Relaxed structures from a DFT study of these cases:
- an O vacancy with added 2 H near the interface of amorphous HfO2 on amorphous InGa3Zn2O8
- an O vacancy near the interface of amorphous HfO2 on amorphous InGa3Zn2O8

They can include metastable forms and reference structures, such as a clean host or a free molecule. Learned potentials proposed many of the starting structures, and made any amorphous part.

A periodic cell (Ga30H2Hf40In10O159Zn20, charge +2), relaxed in r2SCAN:
261
Lattice="11 0 0 0 11 0 0 0 25.96" pbc="T T T"
Ga 0.865 4.84 0.195
O 0.614 1.315 0.367
Ga 1.808 9.349 0.542
O 4.515 5.729 0.726
O 4.28 10.976 0.655
O 0.516 8.06 0.832
O 3.442 8.446 0.902
Zn 4.765 1.877 0.971
O 10.271 5.828 0.952
In 9.726 2.422 1.073
O 7.695 9.949 1.32
Zn 7.276 0.836 1.713
O 1.825 5.5 1.684
O 7.174 5.848 1.705
Zn 7.077 7.955 1.763
In 9.787 9.799 1.815
O 1.041 10.358 1.937
Ga 1.397 1.281 2.111
O 6.214 2.603 2.135
Zn 5.702 4.558 2.059
Ga 4.493 9.757 2.082
O 3.152 2.009 2.164
Ga 0.505 6.771 2.274
O 9.025 7.769 2.325
O 0.589 3.02 2.368
In 3.463 6.747 2.439
O 9.334 0.847 2.461
O 8.909 3.713 2.547
Ga 8.897 5.601 2.506
Zn 2.614 3.821 2.682
O 5.225 8.058 2.84
O 5.768 0.039 2.979
O 1.712 7.846 3.164
O 4.229 4.867 3.362
O 3.351 10.15 3.484
Zn 7.549 2.864 3.596
O 10.587 5.791 3.564
Zn 4.06 1.003 3.675
Ga 1.513 9.656 3.72
Ga 0.142 4.052 3.863
O 10.295 9.622 3.993
O 1.167 0.745 4.061
O 8.174 6.029 4.277
In 10.074 0.775 4.481
In 9.04 7.934 4.471
Ga 6.733 10.619 4.462
O 1.876 4.22 4.574
Ga 5.438 7.85 4.682
O 7.082 8.856 4.705
O 8.014 0.929 4.939
O 3.466 6.86 4.855
O 10.212 2.94 5.008
O 6.633 3.513 5.112
Ga 3.449 5.01 5.134
O 3.702 1.966 5.243
Ga 7.211 5.165 5.524
O 1.61 9.315 5.59
O 5.884 6.403 5.694
O 5.866 0.198 5.991
In 1.908 1.276 5.977
Zn 5.07 2.893 6.144
Ga 2.726 7.991 6.072
O 4.54 8.662 6.322
O 9.684 7.893 6.464
O 10.797 0.314 6.552
Zn 10.978 9.309 6.62
Ga 7.44 1.084 6.745
Ga 10.412 3.347 6.772
O 4.066 4.516 6.829
Ga 4.703 10.35 7.09
O 1.045 2.66 7.292
O 10.525 5.102 7.267
O 7.936 5.156 7.254
O 3.018 0.041 7.376
Zn 5.582 7.204 7.362
O 6.291 2.287 7.572
O 9.067 2.272 7.572
Ga 9.161 6.534 7.569
O 1.998 7.375 7.657
O 8.276 10.717 7.792
Ga 9.909 0.576 8.193
Zn 0.987 5.769 8.166
O 7.338 7.561 8.272
In 7.672 3.577 8.643
O 0.344 9.793 8.645
O 5.722 10.281 8.626
Ga 4.175 4.654 8.745
Ga 7.415 9.363 8.781
Ga 2.144 10.352 8.843
O 4.502 6.652 8.871
Zn 1.728 2.653 9.006
O 3.736 2.871 9.14
Zn 5.399 1.581 9.155
O 10.151 6.859 9.209
Ga 2.792 7.38 9.389
O 3.384 9.165 9.523
O 6.005 4.623 9.554
O 2.352 5.443 9.562
O 1.897 0.779 9.935
O 9.861 0.927 10.034
Ga 10.728 8.644 9.996
O 7.114 2.076 10.099
In 6.301 6.639 10.07
O 8.919 9.184 10.115
O 8.861 4.114 10.424
O 6.432 8.778 10.493
Ga 4.828 9.886 10.543
Ga 9.563 5.805 10.629
O 1.318 7.793 10.59
O 4.78 0.701 10.712
O 1.133 3.156 10.762
Ga 8.286 1.017 11.007
Zn 0.468 0.422 11.124
H 8.207 6.585 11.09
In 3.267 2.003 11.188
Ga 1.85 4.827 11.385
Zn 7.212 3.489 11.546
Ga 7.892 9.076 11.634
O 3.546 4.039 11.666
O 10.961 5.331 11.693
O 0.06 9.582 11.841
O 5.274 6.61 11.863
In 10.297 3.143 12.062
O 7.61 10.763 12.22
O 4.504 9.38 12.285
O 8.364 2.127 12.511
Ga 4.756 5.025 12.53
Ga 1.156 8.038 12.479
O -0.001 1.282 12.802
O 2.121 6.31 12.796
O 2.814 0.943 12.908
H 7.845 7.082 12.937
O 6.263 4.105 13.005
O 7.66 8.014 13.122
Zn 5.577 8.065 13.126
O 1.276 3.699 13.348
O 10.614 7.408 13.413
Zn 10.412 10.449 13.46
Zn 3.475 10.231 13.577
O 9.697 4.217 13.821
Hf 0.276 5.487 13.884
O 2.141 8.618 14.012
Hf 7.402 0.887 14.137
Hf 1.581 1.915 14.131
O 4.309 5.259 14.357
Hf 3.184 6.93 14.713
O 8.928 10.701 14.688
O 5.718 2.043 14.764
Zn 9.495 7.728 14.938
O 4.957 7.949 14.92
O 0.548 10.816 15.045
Hf 5.732 4.038 15.09
O 6.148 10.617 15.241
O 8.462 2.152 15.363
O 1.684 5.68 15.369
O 3.03 2.429 15.512
O 3.309 10.573 15.474
O 7.329 5.077 15.612
O 10.133 5.926 15.648
O 0.387 2.208 15.762
Hf 9.137 4.103 15.839
Hf 9.942 0.857 16.117
O 8.031 8.057 16.066
Hf 1.612 9.492 16.142
Hf 4.598 0.966 16.157
Hf 6.166 8.883 16.427
O 2.717 7.701 16.584
O 10.955 8.13 16.599
O 5.391 3.97 17.058
O 10.979 4.129 17.078
Hf 0.718 6.215 17.116
Hf 1.828 2.999 17.17
O 5.503 7.197 17.526
O 10.083 10.398 17.508
O 5.964 1.214 17.622
O 8.439 4.279 17.73
Hf 6.837 5.61 17.839
Hf 9.097 8.536 17.812
O 4.885 9.748 17.829
O 3.501 1.876 17.899
O 9.529 1.856 17.879
O 2.12 10.15 17.871
O 2.202 4.845 18.011
O 7.435 9.67 17.958
Hf 3.695 8.084 18.438
O 1.04 1.792 18.57
O 8.231 6.858 18.658
Hf 5.272 2.843 18.827
Hf 10.065 3.662 18.92
O 10.752 5.781 18.906
O 1.657 7.518 18.946
Hf 2.679 0.511 19.34
Hf 10.097 0.451 19.262
Hf 6.427 10.981 19.264
O 6.081 4.759 19.451
O 10.154 8.442 19.547
O 3.851 6.472 19.679
O 6.926 2.093 19.804
Hf 1.796 5.632 19.938
O 4.636 0.94 19.996
O 3.263 9.425 20.067
O 8.387 10.815 20.117
O 0.788 10.788 20.179
O 0.74 3.917 20.317
O 8.851 4.54 20.264
O 4.177 3.449 20.44
O 9.864 2.103 20.47
Hf 9.474 6.503 20.463
Hf 0.979 8.778 20.524
O 6.151 9.764 20.941
O 2.361 1.621 21.131
Hf 4.748 5.327 21.205
Hf 7.619 3.263 21.299
O 0.427 6.794 21.261
O 8.06 7.693 21.303
Hf 0.56 2.313 21.551
O 2.669 5.597 21.753
Hf 8.123 9.634 21.816
Hf 4.375 9.047 21.868
O 10.289 9.47 21.932
Hf 4.205 2.02 22.02
O 6.648 4.904 21.997
O 5.306 7.188 22.017
O 2.293 8.439 22.141
O 6.227 2.143 22.498
O 9.159 5.73 22.465
O 4.215 10.965 22.513
O 8.704 2.827 22.945
O 4.247 3.98 22.908
Hf 7.25 6.683 22.948
O 0.481 3.496 23.135
Hf 1.635 6.763 23.091
O 0.434 0.943 23.224
O 7.225 8.707 23.491
O 8.685 10.767 23.488
Hf 10.678 10.155 23.748
Hf 9.648 4.396 23.891
O 3.171 1.719 24.018
O 0.332 8.2 23.968
O 4.283 8.922 24.005
Hf 7.102 2.195 24.405
O 3.105 6.358 24.407
O 0.319 5.791 24.522
O 5.8 5.963 24.462
Hf 3.922 10.859 24.552
O 6.064 0.308 24.675
Hf 1.267 2.182 24.668
O 8.488 6.542 24.729
Hf 4.14 4.479 24.799
O 1.914 10.288 24.942
O 8.035 3.91 25.083
Hf 7.501 9.966 25.151
Hf 4.64 7.456 25.348
O 5.424 2.998 25.402
Hf 10.19 7.355 25.397
O 10.674 3.491 25.525
O 2.332 3.816 25.486
O 9.604 9.411 25.504
Zn 7.195 5.471 25.806
O 8.199 1.255 25.879
O 6.29 8.391 25.954

A periodic cell (Ga30H2Hf40In10O159Zn20, charge +2), relaxed in r2SCAN:
261
Lattice="11 0 0 0 11 0 0 0 25.96" pbc="T T T"
Ga 0.884 4.826 0.206
O 0.614 1.292 0.345
Ga 1.828 9.322 0.545
O 4.302 10.97 0.648
O 4.526 5.719 0.728
O 0.591 7.988 0.797
O 3.473 8.442 0.904
Zn 4.771 1.873 0.973
O 10.285 5.809 0.953
In 9.708 2.43 1.06
O 7.701 9.939 1.336
Zn 7.277 0.834 1.722
O 1.841 5.487 1.698
O 7.188 5.854 1.702
Zn 7.096 7.951 1.773
In 9.789 9.811 1.825
O 1.032 10.338 1.921
Ga 1.391 1.28 2.09
O 3.149 2.004 2.149
O 6.22 2.608 2.135
Zn 5.713 4.562 2.073
Ga 4.511 9.76 2.082
O 0.583 3.018 2.345
Ga 0.515 6.761 2.279
O 9.063 7.77 2.321
In 3.471 6.753 2.446
O 9.333 0.86 2.455
Ga 8.905 5.601 2.515
O 8.908 3.715 2.55
Zn 2.63 3.813 2.68
O 5.239 8.064 2.843
O 5.772 0.048 2.982
O 1.71 7.853 3.164
O 4.234 4.875 3.364
O 3.351 10.158 3.467
Zn 7.553 2.865 3.611
O 10.592 5.786 3.567
Zn 4.056 1.008 3.673
Ga 1.514 9.669 3.712
Ga 0.145 4.046 3.846
O 1.169 0.761 4.037
O 10.29 9.645 3.996
O 8.168 6.055 4.271
In 10.077 0.796 4.477
In 9.047 7.951 4.474
Ga 6.739 10.65 4.472
O 1.877 4.206 4.561
Ga 5.451 7.881 4.686
O 7.096 8.888 4.702
O 3.465 6.873 4.848
O 8.013 0.977 4.928
O 10.211 2.957 5.007
O 6.621 3.551 5.103
Ga 3.435 5.024 5.126
O 3.707 1.995 5.228
Ga 7.206 5.197 5.527
O 1.609 9.342 5.575
O 5.897 6.45 5.714
O 5.875 0.237 5.994
In 1.902 1.333 5.958
Zn 5.067 2.924 6.147
Ga 2.724 8.017 6.053
O 4.533 8.701 6.3
O 10.806 0.352 6.534
O 9.683 7.927 6.467
Zn 10.982 9.34 6.613
Ga 7.457 1.137 6.745
Ga 10.393 3.393 6.769
O 4.056 4.553 6.814
Ga 4.697 10.387 7.081
O 7.939 5.187 7.248
O 1.027 2.7 7.283
O 10.507 5.146 7.268
O 3.013 0.09 7.355
Zn 5.571 7.256 7.375
O 6.297 2.328 7.569
O 9.061 2.314 7.58
Ga 9.143 6.579 7.588
O 1.974 7.426 7.633
O 8.29 10.767 7.787
Ga 9.933 0.611 8.188
Zn 0.95 5.834 8.173
O 7.357 7.59 8.273
O 0.323 9.861 8.638
O 5.733 10.269 8.602
In 7.656 3.643 8.667
Ga 4.154 4.713 8.725
Ga 7.426 9.399 8.766
Ga 2.13 10.425 8.829
O 4.488 6.734 8.889
Zn 1.699 2.709 8.999
Zn 5.423 1.626 9.142
O 3.717 2.919 9.098
O 10.129 6.92 9.228
Ga 2.77 7.446 9.358
O 5.956 4.685 9.473
O 2.337 5.498 9.527
O 3.362 9.226 9.485
O 1.887 0.843 9.932
O 9.894 1.008 10.032
Ga 10.701 8.704 9.991
O 7.094 2.184 10.13
In 6.323 6.657 10.056
O 8.889 9.297 10.115
O 8.755 4.26 10.463
O 6.406 8.777 10.494
Ga 4.816 9.899 10.518
O 4.755 0.709 10.637
O 1.31 7.849 10.567
Ga 9.521 5.917 10.711
O 1.145 3.22 10.768
Ga 8.286 1.09 10.941
In 3.315 2.101 11.114
Zn 0.489 0.481 11.152
H 8.278 6.795 11.223
Ga 1.856 4.928 11.354
O 3.549 4.141 11.611
Ga 7.834 9.192 11.623
Zn 7.318 3.566 11.689
O 10.963 5.376 11.681
O 0.048 9.626 11.8
O 5.553 6.489 11.946
In 10.413 3.124 12.118
O 7.446 10.91 12.109
O 4.441 9.333 12.245
O 8.511 2.132 12.485
Ga 4.855 4.946 12.539
Ga 1.167 8.095 12.459
O 2.112 6.372 12.757
O 3.019 1.123 12.89
O 0.193 1.265 12.922
O 6.079 3.7 13.091
Zn 5.598 8.05 13.087
O 7.63 8.333 13.225
O 1.237 3.755 13.377
O 10.659 7.476 13.436
Zn 10.39 10.479 13.419
Zn 3.456 10.306 13.496
O 9.606 4.281 13.741
Hf 0.206 5.529 13.857
H 7.798 9.007 13.912
O 2.181 8.68 13.985
Hf 7.364 0.99 14.054
Hf 1.844 2.049 14.175
O 4.259 5.279 14.281
Hf 3.141 6.922 14.641
O 8.795 10.737 14.554
O 4.938 7.894 14.875
O 5.695 1.869 14.978
Zn 9.711 7.843 15.057
Hf 5.274 3.812 15.23
O 0.175 10.36 15.163
O 6.167 10.462 15.174
O 8.528 2.163 15.3
O 1.626 5.723 15.306
O 2.993 10.935 15.316
O 3.163 2.936 15.489
O 7.012 4.922 15.624
O 10.057 5.902 15.643
Hf 8.869 4.188 15.692
O 0.693 1.82 15.827
O 8.099 8.11 16.035
Hf 9.932 0.796 16.066
Hf 1.635 9.467 16.12
Hf 4.727 0.537 16.298
Hf 6.166 8.71 16.347
O 2.683 7.665 16.554
O 10.941 8.072 16.718
O 0.014 4.009 16.961
Hf 0.675 6.141 17.079
Hf 1.876 2.963 17.2
O 5.276 3.939 17.215
O 4.651 9.703 17.332
O 5.483 7.136 17.54
O 9.838 10.383 17.534
O 6.027 1.09 17.734
O 8.432 4.266 17.661
O 3.514 1.731 17.849
O 9.595 1.833 17.83
Hf 6.764 5.497 17.867
Hf 8.994 8.504 17.887
O 2.048 10.152 17.871
O 2.182 4.828 17.999
O 7.226 9.51 18.088
Hf 3.663 8.009 18.408
O 1.062 1.773 18.664
O 8.17 6.782 18.663
Hf 10.078 3.625 18.829
Hf 5.265 2.74 18.888
O 10.739 5.726 18.863
O 1.675 7.5 18.986
Hf 10.186 0.46 19.225
Hf 6.572 0 19.418
Hf 2.694 0.463 19.354
O 6.117 4.653 19.529
O 3.86 6.385 19.642
O 10.116 8.362 19.575
O 6.987 2.061 19.848
Hf 1.8 5.603 19.931
O 4.675 0.911 20.028
O 3.49 9.396 19.964
O 8.852 4.478 20.197
O 0.826 10.705 20.18
O 8.498 10.772 20.151
O 0.736 3.905 20.3
O 9.877 2.078 20.45
O 4.144 3.405 20.448
Hf 9.457 6.422 20.442
Hf 0.902 8.713 20.546
O 2.366 1.574 21.144
O 6.239 9.785 21.053
Hf 4.749 5.285 21.212
Hf 7.648 3.272 21.317
O 0.408 6.726 21.271
O 8.091 7.649 21.32
Hf 0.57 2.314 21.529
O 2.679 5.571 21.747
Hf 4.415 9.02 21.851
Hf 8.206 9.586 21.868
Hf 4.202 1.99 22.047
O 6.639 4.874 22.035
O 5.33 7.161 21.997
O 10.345 9.419 21.971
O 2.326 8.4 22.064
O 9.139 5.633 22.421
O 6.226 2.125 22.5
O 4.201 10.932 22.51
O 4.245 3.96 22.916
Hf 7.274 6.642 22.949
O 8.702 2.805 22.972
O 0.48 3.48 23.129
Hf 1.663 6.738 23.087
O 0.46 0.927 23.218
O 7.313 8.656 23.533
O 8.747 10.738 23.518
Hf 10.744 10.14 23.788
Hf 9.65 4.384 23.917
O 3.186 1.692 24.029
O 0.379 8.176 23.975
O 4.305 8.889 23.996
Hf 7.105 2.167 24.404
O 3.134 6.344 24.398
O 0.345 5.767 24.515
O 5.829 5.946 24.474
Hf 3.937 10.826 24.548
O 6.08 0.27 24.649
Hf 1.276 2.176 24.657
O 8.553 6.433 24.7
Hf 4.155 4.466 24.809
O 1.921 10.254 24.936
O 8.064 3.849 25.143
Hf 7.534 9.961 25.169
O 5.434 2.977 25.396
Hf 10.222 7.331 25.399
Hf 4.671 7.44 25.357
O 10.698 3.478 25.527
O 2.349 3.804 25.489
O 9.647 9.383 25.535
Zn 7.221 5.432 25.813
O 8.196 1.205 25.877
O 6.318 8.378 25.955

A periodic cell (Ga30H2Hf40In10O159Zn20, charge +2), relaxed in r2SCAN:
261
Lattice="11 0 0 0 11 0 0 0 25.96" pbc="T T T"
Ga 0.878 4.818 0.207
O 0.607 1.282 0.327
Ga 1.826 9.309 0.542
O 4.308 10.967 0.645
O 4.515 5.713 0.717
O 0.633 7.934 0.754
O 10.268 5.795 0.939
O 3.479 8.442 0.899
Zn 4.761 1.873 0.985
In 9.688 2.44 1.057
O 7.675 9.941 1.338
Zn 7.26 0.838 1.736
O 1.831 5.479 1.697
O 7.178 5.858 1.684
Zn 7.087 7.952 1.786
In 9.768 9.83 1.824
O 1.007 10.325 1.899
Ga 1.37 1.276 2.08
O 3.13 2.003 2.141
O 6.209 2.615 2.138
Zn 5.705 4.571 2.084
Ga 4.507 9.762 2.09
O 0.553 3.013 2.328
Ga 0.494 6.752 2.272
O 9.072 7.777 2.295
O 9.308 0.87 2.452
Ga 8.883 5.595 2.515
In 3.451 6.766 2.451
O 8.885 3.71 2.56
Zn 2.621 3.813 2.675
O 5.231 8.066 2.849
O 5.751 0.058 3.001
O 1.679 7.852 3.156
O 4.217 4.897 3.359
O 3.318 10.155 3.446
Zn 7.533 2.863 3.634
O 10.563 5.778 3.557
Zn 4.016 1 3.678
Ga 1.476 9.668 3.706
Ga 0.123 4.038 3.839
O 1.152 0.763 4.016
O 10.283 9.658 3.969
O 8.114 6.084 4.235
In 10.06 0.807 4.476
O 1.858 4.211 4.532
In 9.04 7.96 4.457
Ga 6.722 10.671 4.495
Ga 5.446 7.896 4.7
O 7.089 8.907 4.686
O 7.994 1.013 4.928
O 3.448 6.903 4.85
O 10.219 2.958 5.026
O 6.589 3.584 5.105
Ga 3.391 5.054 5.113
O 3.68 1.973 5.24
Ga 7.187 5.231 5.525
O 1.598 9.37 5.573
O 5.881 6.481 5.752
O 5.886 0.247 6.033
In 1.877 1.288 5.966
Zn 5.042 2.926 6.142
Ga 2.729 8.057 6.066
O 4.537 8.732 6.301
O 9.666 7.947 6.428
O 10.783 0.338 6.51
Zn 10.976 9.33 6.639
Ga 7.467 1.168 6.765
Ga 10.408 3.43 6.787
O 3.992 4.54 6.779
Ga 4.715 10.399 7.125
O 7.957 5.228 7.22
O 0.978 2.609 7.336
O 10.529 5.168 7.269
O 3.025 0.096 7.377
Zn 5.582 7.304 7.419
O 6.287 2.345 7.574
O 9.051 2.364 7.602
Ga 9.155 6.627 7.624
O 1.996 7.509 7.662
O 8.302 10.812 7.802
Ga 9.958 0.651 8.18
Zn 0.8 6.037 8.32
O 7.393 7.594 8.291
In 7.609 3.74 8.63
O 5.763 10.207 8.634
Ga 4.072 4.726 8.662
O 0.326 9.915 8.664
Ga 7.473 9.4 8.781
Ga 2.143 10.421 8.844
O 4.522 6.781 8.934
Zn 1.717 2.638 9.017
O 3.686 2.914 9.117
O 10.209 7.042 9.12
Zn 5.432 1.758 9.187
O 5.822 4.641 9.312
Ga 2.829 7.493 9.359
O 2.345 5.52 9.49
O 3.397 9.269 9.516
Ga 10.668 8.642 9.941
O 1.936 0.802 10.005
O 9.975 1.116 10.03
In 6.445 6.518 10.04
O 7.19 2.316 10.143
O 8.9 9.456 10.099
Ga 4.895 9.906 10.498
O 8.12 4.988 10.56
O 1.36 7.866 10.58
O 6.463 8.706 10.553
O 4.85 0.739 10.652
O 1.291 3.173 10.841
Ga 8.352 1.153 10.915
Zn 0.493 0.326 11.121
In 3.35 2.092 11.156
Ga 1.903 4.971 11.254
H 8.842 7.353 11.559
Ga 7.882 9.236 11.63
Zn 7.315 3.627 11.746
O 3.554 4.156 11.666
O 10.995 5.187 11.673
Ga 9.261 5.873 11.737
O 10.96 9.55 11.812
O 5.75 6.4 11.988
O 7.509 0.005 12.115
In 10.602 2.992 12.127
O 4.493 9.331 12.232
O 8.661 2.267 12.411
Ga 1.154 8.091 12.442
Ga 4.906 4.92 12.558
O 2.067 6.315 12.769
O 0.294 1.111 12.927
O 3.145 1.151 12.962
Zn 5.66 8.027 13.031
O 6.042 3.579 13.154
O 7.654 8.484 13.303
O 9.223 4.847 13.407
Zn 10.334 10.414 13.436
O 10.69 7.421 13.452
Zn 3.509 10.287 13.487
O 0.944 3.555 13.694
Hf 0.299 5.479 13.867
O 2.183 8.688 13.951
H 7.749 9.2 13.96
Hf 7.318 1.034 14.054
Hf 1.847 1.819 14.295
O 4.238 5.296 14.26
Hf 3.163 6.962 14.632
O 8.758 10.819 14.587
O 4.961 7.912 14.834
Zn 9.681 7.745 15.038
O 5.693 1.864 15.056
O 8.567 2.29 15.192
O 0.138 10.361 15.164
O 6.171 10.476 15.161
Hf 5.135 3.78 15.251
O 1.682 5.732 15.316
O 2.944 10.964 15.306
O 3.129 2.92 15.509
Hf 8.649 4.325 15.475
O 6.836 5.032 15.574
O 10.12 5.78 15.612
O 0.721 1.715 15.98
O 8.101 8.049 16.048
Hf 9.905 0.834 16.087
Hf 1.582 9.456 16.144
Hf 4.718 0.519 16.341
Hf 6.173 8.701 16.325
O 2.694 7.696 16.537
O 10.925 8.032 16.692
O 0.127 3.993 17.031
Hf 0.708 6.105 17.089
O 5.262 3.907 17.22
Hf 1.893 2.963 17.275
O 4.653 9.69 17.306
O 8.446 4.339 17.466
O 5.47 7.143 17.523
O 9.863 10.395 17.543
O 6.031 1.075 17.751
O 9.536 1.841 17.839
O 3.521 1.691 17.873
Hf 6.743 5.52 17.856
Hf 8.998 8.509 17.885
O 2.055 10.136 17.877
O 2.245 4.862 18.026
O 7.234 9.524 18.066
Hf 3.65 8.021 18.414
O 1.053 1.758 18.722
O 8.142 6.798 18.661
Hf 10.041 3.643 18.766
O 10.715 5.746 18.84
Hf 5.274 2.737 18.91
O 1.665 7.507 18.983
Hf 10.19 0.48 19.241
Hf 6.586 -0.001 19.437
Hf 2.7 0.441 19.39
O 6.072 4.678 19.5
O 10.098 8.352 19.575
O 3.859 6.426 19.671
O 6.999 2.071 19.856
Hf 1.794 5.617 19.943
O 4.691 0.91 20.049
O 3.515 9.412 19.959
O 8.766 4.486 20.077
O 0.819 10.69 20.188
O 8.507 10.77 20.164
O 0.705 3.923 20.261
Hf 9.437 6.398 20.419
O 9.85 2.107 20.458
O 4.135 3.398 20.451
Hf 0.867 8.702 20.566
O 6.249 9.768 21.056
O 2.37 1.573 21.154
Hf 4.747 5.275 21.209
Hf 7.697 3.259 21.337
O 0.389 6.715 21.271
O 8.108 7.631 21.334
Hf 0.573 2.337 21.51
O 2.669 5.554 21.75
Hf 4.417 9.005 21.859
Hf 8.21 9.57 21.883
O 6.634 4.851 22.013
O 5.34 7.147 22.005
O 2.327 8.383 22.047
O 10.345 9.414 21.976
Hf 4.213 1.984 22.058
O 9.116 5.532 22.355
O 6.24 2.121 22.492
O 4.2 10.918 22.508
O 4.249 3.954 22.917
Hf 7.268 6.615 22.936
O 8.709 2.776 23.005
O 0.485 3.485 23.112
Hf 1.659 6.726 23.094
O 0.455 0.927 23.201
O 7.327 8.633 23.539
O 8.751 10.724 23.525
Hf 10.75 10.142 23.797
Hf 9.643 4.383 23.929
O 3.187 1.681 24.028
O 0.367 8.168 23.964
O 4.306 8.878 23.994
Hf 7.101 2.153 24.412
O 3.138 6.34 24.389
O 0.34 5.759 24.507
O 5.836 5.933 24.468
O 6.077 0.254 24.634
Hf 1.271 2.171 24.646
O 8.58 6.377 24.648
Hf 3.933 10.815 24.551
Hf 4.153 4.458 24.814
O 1.916 10.239 24.927
O 8.066 3.827 25.166
Hf 7.529 9.954 25.175
O 5.427 2.964 25.394
Hf 10.218 7.327 25.399
Hf 4.675 7.429 25.362
O 10.699 3.466 25.518
O 2.343 3.8 25.479
O 9.649 9.374 25.546
Zn 7.223 5.423 25.805
O 8.185 1.185 25.877
O 6.33 8.357 25.948
